Relaxed surfaces of Sn6Ag9Li7Pt2 (P3m1)

Miller indices refer to the conventional cell with roughly a = 4.6 Å, c = 22.6 Å. A slab's termination, or an adsorbate's site, needn't be the most stable one. Unless it was free, the lattice is the bulk crystal's, which may come from another functional.

A (0001) slab (9 Ag, 7 Li, 2 Pt and 6 Sn atoms), relaxed in RPBE with the first 16 atoms held:
24
Lattice="4.7146 0 0 -2.3573 4.0829 0 0 0 36.5506" pbc="T T F"
Li 0 2.722 10.925
Ag 2.357 1.361 11.845
Sn 0 0 12.927
Ag 0 2.722 13.933
Li 2.357 1.361 14.886
Ag 0 0 15.866
Sn 0 2.722 16.869
Ag 2.357 1.361 17.892
Li 0 0 18.867
Ag 0 2.722 19.811
Sn 2.357 1.361 20.825
Ag 0 0 21.882
Li 0 2.722 22.755
Ag 2.357 1.361 23.738
Sn 0 0 24.889
Ag 0 2.722 25.669
Li 0 0 7.311
Pt 0 2.722 8.401
Sn 2.357 1.361 8.555
Ag 0 0 10.013
Li 2.357 1.361 26.633
Pt 0 0 27.843
Sn 0 2.722 28.452
Li 2.357 1.361 29.301

A (0001) slab (9 Ag, 7 Li, 2 Pt and 6 Sn atoms), relaxed in RPBE with the first 12 atoms held:
24
Lattice="4.7146 0 0 -2.3573 4.0829 0 0 0 36.5506" pbc="T T F"
Li 0 0 6.061
Pt 0 2.722 7.151
Sn 2.357 1.361 7.305
Ag 0 0 8.763
Li 0 2.722 9.675
Ag 2.357 1.361 10.595
Sn 0 0 11.677
Ag 0 2.722 12.683
Li 2.357 1.361 13.636
Ag 0 0 14.616
Sn 0 2.722 15.619
Ag 2.357 1.361 16.642
Li 0 0 17.63
Ag 0 2.722 18.539
Sn 2.357 1.361 19.59
Ag 0 0 20.664
Li 0 2.722 21.424
Ag 2.357 1.361 22.484
Sn 0 0 23.782
Ag 0 2.722 24.241
Li 2.357 1.361 25.39
Pt 0 0 26.649
Sn 0 2.722 27.119
Li 2.357 1.361 28.053

A (0001) slab (9 Ag, 7 Li, 2 Pt and 6 Sn atoms), relaxed in RPBE with the first 12 atoms held:
24
Lattice="4.7146 0 0 -2.3573 4.0829 0 0 0 36.5506" pbc="T T F"
Li 2.357 1.361 6
Sn 0 2.722 6.848
Pt 0 0 7.457
Li 2.357 1.361 8.668
Ag 0 2.722 9.632
Sn 0 0 10.412
Ag 2.357 1.361 11.563
Li 0 2.722 12.545
Ag 0 0 13.419
Sn 2.357 1.361 14.476
Ag 0 2.722 15.489
Li 0 0 16.434
Ag 2.357 1.361 17.417
Sn 0 2.722 18.429
Ag 0 0 19.434
Li 2.357 1.361 20.442
Ag 0 2.722 21.336
Sn 0 0 22.353
Ag 2.357 1.361 23.581
Li 0 2.722 24.199
Ag 0 0 25.244
Sn 2.357 1.361 26.713
Pt 0 2.722 26.792
Li 0 0 27.932

A (0001) slab with H added as an adsorbate (27 Ag, 1 H, 21 Li, 6 Pt and 18 Sn atoms), relaxed in RPBE with the first 36 atoms held:
73
Lattice="0 8.1659 0 -7.0718 4.0829 0 0 0 36.5506" pbc="T T F"
Li -2.357 1.361 6
Li -4.715 5.444 6
Li 0 5.444 6
Sn -4.715 2.722 6.848
Sn 0 2.722 6.848
Sn -2.357 6.805 6.848
Pt 0 0 7.457
Pt -2.357 4.083 7.457
Pt -4.715 8.166 7.457
Li -2.357 1.361 8.668
Li -4.715 5.444 8.668
Li 0 5.444 8.668
Ag -4.715 2.722 9.632
Ag 0 2.722 9.632
Ag -2.357 6.805 9.632
Sn 0 0 10.412
Sn -2.357 4.083 10.412
Sn -4.715 8.166 10.412
Ag -2.357 1.361 11.563
Ag -4.715 5.444 11.563
Ag 0 5.444 11.563
Li -4.715 2.722 12.545
Li 0 2.722 12.545
Li -2.357 6.805 12.545
Ag 0 0 13.419
Ag -2.357 4.083 13.419
Ag -4.715 8.166 13.419
Sn -2.357 1.361 14.476
Sn -4.715 5.444 14.476
Sn 0 5.444 14.476
Ag -4.715 2.722 15.489
Ag 0 2.722 15.489
Ag -2.357 6.805 15.489
Li 0 0 16.434
Li -2.357 4.083 16.434
Li -4.715 8.166 16.434
Ag -2.374 1.371 17.352
Ag -4.707 5.443 17.452
Ag -7.067 9.521 17.452
Sn -0.021 2.699 18.418
Sn -2.348 6.835 18.419
Sn -4.699 2.713 18.452
Ag -7.037 4.063 19.512
Ag -2.345 4.132 19.466
Ag -4.751 8.131 19.466
Li -2.374 1.371 20.213
Li -4.704 5.43 20.527
Li -7.054 9.526 20.528
Ag -0.099 2.65 21.292
Ag -2.345 6.927 21.293
Ag -4.611 2.663 21.386
Sn -6.967 4.021 22.444
Sn -2.312 4.212 22.403
Sn -4.804 8.064 22.403
Ag -2.363 1.365 23.091
Ag -4.649 5.401 23.785
Ag -7.001 9.492 23.789
Li -0.071 2.597 24.17
Li -2.285 6.929 24.172
Li -4.519 2.61 24.336
Ag -2.285 4.199 25.315
Ag -4.779 8.046 25.315
Ag -6.784 3.917 25.362
Sn -2.294 1.324 26.169
Pt -7.061 6.778 26.768
Pt -2.331 6.808 26.773
Sn -4.686 5.436 26.97
Sn -7.053 9.502 26.972
Pt -4.675 10.861 27.139
Li -2.336 3.749 28.023
Li -4.418 8.31 28.022
Li -0.164 8.258 27.99
H -3.938 2.273 28.54

A (0001) slab with H added as an adsorbate (27 Ag, 1 H, 21 Li, 6 Pt and 18 Sn atoms), relaxed in RPBE with the first 36 atoms held:
73
Lattice="0 8.1659 0 -7.0718 4.0829 0 0 0 36.5506" pbc="T T F"
Li 0 0 6.061
Li -2.357 4.083 6.061
Li -4.715 8.166 6.061
Pt -4.715 2.722 7.151
Pt 0 2.722 7.151
Pt -2.357 6.805 7.151
Sn -2.357 1.361 7.305
Sn -4.715 5.444 7.305
Sn 0 5.444 7.305
Ag 0 0 8.763
Ag -2.357 4.083 8.763
Ag -4.715 8.166 8.763
Li -4.715 2.722 9.675
Li 0 2.722 9.675
Li -2.357 6.805 9.675
Ag -2.357 1.361 10.595
Ag -4.715 5.444 10.595
Ag 0 5.444 10.595
Sn 0 0 11.677
Sn -2.357 4.083 11.677
Sn -4.715 8.166 11.677
Ag -4.715 2.722 12.683
Ag 0 2.722 12.683
Ag -2.357 6.805 12.683
Li -2.357 1.361 13.636
Li -4.715 5.444 13.636
Li 0 5.444 13.636
Ag 0 0 14.616
Ag -2.357 4.083 14.616
Ag -4.715 8.166 14.616
Sn -4.715 2.722 15.619
Sn 0 2.722 15.619
Sn -2.357 6.805 15.619
Ag -2.357 1.361 16.642
Ag -4.715 5.444 16.642
Ag 0 5.444 16.642
Li -2.357 4.083 17.496
Li 0 0 17.687
Li -4.715 8.166 17.652
Ag -4.636 2.742 18.519
Ag -0.057 2.779 18.519
Ag -2.378 6.726 18.519
Sn -4.803 5.464 19.625
Sn -2.331 9.439 19.625
Sn -7.009 9.593 19.625
Ag -2.357 4.082 20.384
Ag -4.714 8.165 20.768
Ag 0 -0.001 20.879
Li -4.621 2.747 21.38
Li -0.069 2.789 21.381
Li -2.381 6.711 21.38
Ag -4.809 5.464 22.534
Ag -2.327 9.434 22.535
Ag -7.006 9.598 22.535
Sn -2.357 4.082 23.639
Sn -4.714 8.165 23.912
Sn 0.001 -0.001 24.081
Ag -4.679 2.733 24.166
Ag -0.028 2.746 24.166
Ag -2.364 6.767 24.164
Li -2.356 1.374 25.454
Li -4.702 5.435 25.454
Li -0.012 5.436 25.454
Pt -2.356 4.081 26.633
Pt -4.713 8.164 26.799
Sn -4.651 2.699 27.087
Sn -0.012 2.785 27.087
Sn -2.405 6.759 27.085
Pt -7.07 12.247 27.109
Li -4.768 5.438 28.12
Li -2.325 9.479 28.12
Li -7.047 9.575 28.121
H 0 0 28.708

A (0001) slab (27 Ag, 21 Li, 6 Pt and 18 Sn atoms), relaxed in RPBE with the first 36 atoms held:
72
Lattice="0 8.1659 0 -7.0718 4.0829 0 0 0 36.5506" pbc="T T F"
Li -2.357 1.361 6
Li -4.715 5.444 6
Li 0 5.444 6
Sn -4.715 2.722 6.848
Sn 0 2.722 6.848
Sn -2.357 6.805 6.848
Pt 0 0 7.457
Pt -2.357 4.083 7.457
Pt -4.715 8.166 7.457
Li -2.357 1.361 8.668
Li -4.715 5.444 8.668
Li 0 5.444 8.668
Ag -4.715 2.722 9.632
Ag 0 2.722 9.632
Ag -2.357 6.805 9.632
Sn 0 0 10.412
Sn -2.357 4.083 10.412
Sn -4.715 8.166 10.412
Ag -2.357 1.361 11.563
Ag -4.715 5.444 11.563
Ag 0 5.444 11.563
Li -4.715 2.722 12.545
Li 0 2.722 12.545
Li -2.357 6.805 12.545
Ag 0 0 13.419
Ag -2.357 4.083 13.419
Ag -4.715 8.166 13.419
Sn -2.357 1.361 14.476
Sn -4.715 5.444 14.476
Sn 0 5.444 14.476
Ag -4.715 2.722 15.489
Ag 0 2.722 15.489
Ag -2.357 6.805 15.489
Li 0 0 16.434
Li -2.357 4.083 16.434
Li -4.715 8.166 16.434
Ag -2.356 1.36 17.36
Ag -4.709 5.441 17.449
Ag -7.066 9.523 17.449
Sn -4.688 2.707 18.438
Sn -0.015 2.704 18.432
Sn -2.349 6.827 18.432
Ag -7.028 4.058 19.481
Ag -2.346 4.12 19.475
Ag -4.741 8.138 19.475
Li -2.348 1.356 20.259
Li -4.7 5.434 20.526
Li -7.056 9.518 20.526
Ag -4.597 2.654 21.331
Ag -0.082 2.652 21.321
Ag -2.338 6.911 21.321
Sn -6.948 4.01 22.403
Sn -2.332 4.193 22.397
Sn -4.798 8.09 22.397
Ag -2.337 1.349 23.213
Ag -4.684 5.424 23.829
Ag -7.039 9.51 23.831
Li -4.579 2.643 24.207
Li -0.075 2.64 24.194
Li -2.325 6.91 24.194
Ag -6.935 4.004 25.3
Ag -2.321 4.174 25.295
Ag -4.776 8.088 25.295
Sn -2.319 1.339 26.282
Pt -7.034 6.78 26.793
Pt -2.317 6.784 26.793
Pt -4.674 10.863 26.805
Sn -4.674 5.421 27.025
Sn -7.033 9.503 27.027
Li -0.165 0.095 27.967
Li -2.318 3.819 27.966
Li -4.466 8.262 27.966

A (0001) slab with S added as an adsorbate (27 Ag, 21 Li, 6 Pt, 1 S and 18 Sn atoms), relaxed in RPBE with the first 36 atoms held:
73
Lattice="0 8.1659 0 -7.0718 4.0829 0 0 0 36.5506" pbc="T T F"
Li -2.357 1.361 6
Li -4.715 5.444 6
Li 0 5.444 6
Sn -4.715 2.722 6.848
Sn 0 2.722 6.848
Sn -2.357 6.805 6.848
Pt 0 0 7.457
Pt -2.357 4.083 7.457
Pt -4.715 8.166 7.457
Li -2.357 1.361 8.668
Li -4.715 5.444 8.668
Li 0 5.444 8.668
Ag -4.715 2.722 9.632
Ag 0 2.722 9.632
Ag -2.357 6.805 9.632
Sn 0 0 10.412
Sn -2.357 4.083 10.412
Sn -4.715 8.166 10.412
Ag -2.357 1.361 11.563
Ag -4.715 5.444 11.563
Ag 0 5.444 11.563
Li -4.715 2.722 12.545
Li 0 2.722 12.545
Li -2.357 6.805 12.545
Ag 0 0 13.419
Ag -2.357 4.083 13.419
Ag -4.715 8.166 13.419
Sn -2.357 1.361 14.476
Sn -4.715 5.444 14.476
Sn 0 5.444 14.476
Ag -4.715 2.722 15.489
Ag 0 2.722 15.489
Ag -2.357 6.805 15.489
Li 0 0 16.434
Li -2.357 4.083 16.434
Li -4.715 8.166 16.434
Ag -4.715 5.444 17.323
Ag -2.357 1.361 17.465
Ag 0 5.444 17.465
Sn -4.715 2.76 18.435
Sn -7.039 6.786 18.435
Sn -2.39 6.786 18.435
Ag -2.302 4.051 19.532
Ag -0.055 8.134 19.532
Ag -4.715 8.229 19.532
Li -4.715 5.444 20.11
Li -2.357 1.361 20.558
Li 0 5.444 20.558
Ag -4.715 2.843 21.308
Ag -6.967 6.745 21.308
Ag -2.462 6.745 21.308
Sn -2.225 4.007 22.491
Sn -0.132 8.09 22.491
Sn -4.715 8.319 22.491
Ag -4.715 5.444 22.886
Ag -2.357 1.361 23.901
Ag 0 5.444 23.901
Li -4.715 2.865 24.162
Li -6.948 6.733 24.162
Li -2.481 6.733 24.162
Ag -2.33 4.067 25.43
Ag -4.715 8.197 25.43
Ag -0.027 8.15 25.43
Sn -4.715 5.444 26.505
Pt -0.042 2.746 26.709
Pt -2.315 6.829 26.709
Pt -4.715 10.839 26.709
Sn -2.357 1.361 27.039
Sn 0 5.444 27.039
Li -6.675 4.312 28.342
Li -2.754 4.312 28.342
Li -4.715 7.708 28.342
S -4.715 5.444 29.139

A (0001) slab with S added as an adsorbate (27 Ag, 21 Li, 6 Pt, 1 S and 18 Sn atoms), relaxed in RPBE with the first 36 atoms held:
73
Lattice="0 8.1659 0 -7.0718 4.0829 0 0 0 36.5506" pbc="T T F"
Li 0 0 6.061
Li -2.357 4.083 6.061
Li -4.715 8.166 6.061
Pt -4.715 2.722 7.151
Pt 0 2.722 7.151
Pt -2.357 6.805 7.151
Sn -2.357 1.361 7.305
Sn -4.715 5.444 7.305
Sn 0 5.444 7.305
Ag 0 0 8.763
Ag -2.357 4.083 8.763
Ag -4.715 8.166 8.763
Li -4.715 2.722 9.675
Li 0 2.722 9.675
Li -2.357 6.805 9.675
Ag -2.357 1.361 10.595
Ag -4.715 5.444 10.595
Ag 0 5.444 10.595
Sn 0 0 11.677
Sn -2.357 4.083 11.677
Sn -4.715 8.166 11.677
Ag -4.715 2.722 12.683
Ag 0 2.722 12.683
Ag -2.357 6.805 12.683
Li -2.357 1.361 13.636
Li -4.715 5.444 13.636
Li 0 5.444 13.636
Ag 0 0 14.616
Ag -2.357 4.083 14.616
Ag -4.715 8.166 14.616
Sn -4.715 2.722 15.619
Sn 0 2.722 15.619
Sn -2.357 6.805 15.619
Ag -2.357 1.361 16.642
Ag -4.715 5.444 16.642
Ag 0 5.444 16.642
Li -7.061 4.087 17.586
Li -2.356 4.071 17.586
Li -4.724 8.172 17.673
Ag -2.316 6.781 18.493
Ag -0.04 2.695 18.595
Ag -4.712 2.77 18.595
Sn -4.693 5.509 19.599
Sn -7.048 9.513 19.595
Sn -2.403 9.476 19.599
Ag -2.357 4.049 20.549
Ag -7.042 4.1 20.549
Ag -4.749 8.186 20.798
Li -2.32 6.783 21.292
Li -0.049 2.695 21.554
Li -4.716 2.778 21.554
Ag -4.686 5.536 22.527
Ag -7.062 9.521 22.525
Ag -2.423 9.456 22.527
Sn -2.364 4.026 23.621
Sn -7.025 4.117 23.621
Sn -4.772 8.199 23.877
Ag -2.341 6.795 23.995
Ag -0.047 2.699 24.486
Ag -4.719 2.774 24.486
Li -0.009 5.449 25.556
Li -4.704 5.49 25.6
Li -2.392 9.495 25.6
Pt -2.343 4.026 26.43
Pt -7.016 4.099 26.43
Pt -4.779 8.203 26.714
Sn -2.336 6.792 26.94
Sn -0.062 2.685 27.315
Sn -4.713 2.795 27.315
Li -0.345 5.643 28.598
Li -4.458 6.132 28.727
Li -2.825 8.961 28.727
S -2.304 6.774 29.521

A (0001) slab with S added as an adsorbate (27 Ag, 21 Li, 6 Pt, 1 S and 18 Sn atoms), relaxed in RPBE with the first 36 atoms held:
73
Lattice="0 8.1659 0 -7.0718 4.0829 0 0 0 36.5506" pbc="T T F"
Li 0 0 6.061
Li -2.357 4.083 6.061
Li -4.715 8.166 6.061
Pt -4.715 2.722 7.151
Pt 0 2.722 7.151
Pt -2.357 6.805 7.151
Sn -2.357 1.361 7.305
Sn -4.715 5.444 7.305
Sn 0 5.444 7.305
Ag 0 0 8.763
Ag -2.357 4.083 8.763
Ag -4.715 8.166 8.763
Li -4.715 2.722 9.675
Li 0 2.722 9.675
Li -2.357 6.805 9.675
Ag -2.357 1.361 10.595
Ag -4.715 5.444 10.595
Ag 0 5.444 10.595
Sn 0 0 11.677
Sn -2.357 4.083 11.677
Sn -4.715 8.166 11.677
Ag -4.715 2.722 12.683
Ag 0 2.722 12.683
Ag -2.357 6.805 12.683
Li -2.357 1.361 13.636
Li -4.715 5.444 13.636
Li 0 5.444 13.636
Ag 0 0 14.616
Ag -2.357 4.083 14.616
Ag -4.715 8.166 14.616
Sn -4.715 2.722 15.619
Sn 0 2.722 15.619
Sn -2.357 6.805 15.619
Ag -2.357 1.361 16.642
Ag -4.715 5.444 16.642
Ag 0 5.444 16.642
Li -0.001 0.006 17.583
Li -4.716 8.172 17.583
Li -2.359 4.08 17.663
Ag -2.36 6.845 18.537
Ag -7.028 6.792 18.586
Ag -4.764 10.875 18.586
Sn -2.361 1.402 19.564
Sn -4.665 5.429 19.598
Sn -0.056 5.43 19.599
Ag -0.002 0.015 20.533
Ag -4.72 8.18 20.532
Ag -2.361 4.066 20.76
Li -2.362 6.85 21.427
Li -7.021 6.785 21.53
Li -4.775 10.867 21.529
Ag -2.363 1.399 22.467
Ag -4.637 5.417 22.537
Ag -0.09 5.417 22.538
Sn -7.065 4.09 23.56
Sn -4.736 8.172 23.559
Sn -2.364 4.021 23.796
Ag -2.364 6.821 24.252
Ag -7.015 6.767 24.448
Ag -4.785 10.849 24.443
Li -2.365 9.48 25.43
Li -4.691 5.41 25.672
Li -0.043 5.409 25.671
Pt -4.707 8.166 26.378
Pt -0.026 8.166 26.379
Pt -2.367 3.906 26.569
Sn -2.366 6.676 27.19
Sn -7.011 6.792 27.268
Sn -4.796 10.873 27.264
Li -2.366 1.383 28.266
Li -4.564 7.765 28.963
Li -0.17 7.767 28.964
S -2.367 7.555 29.657
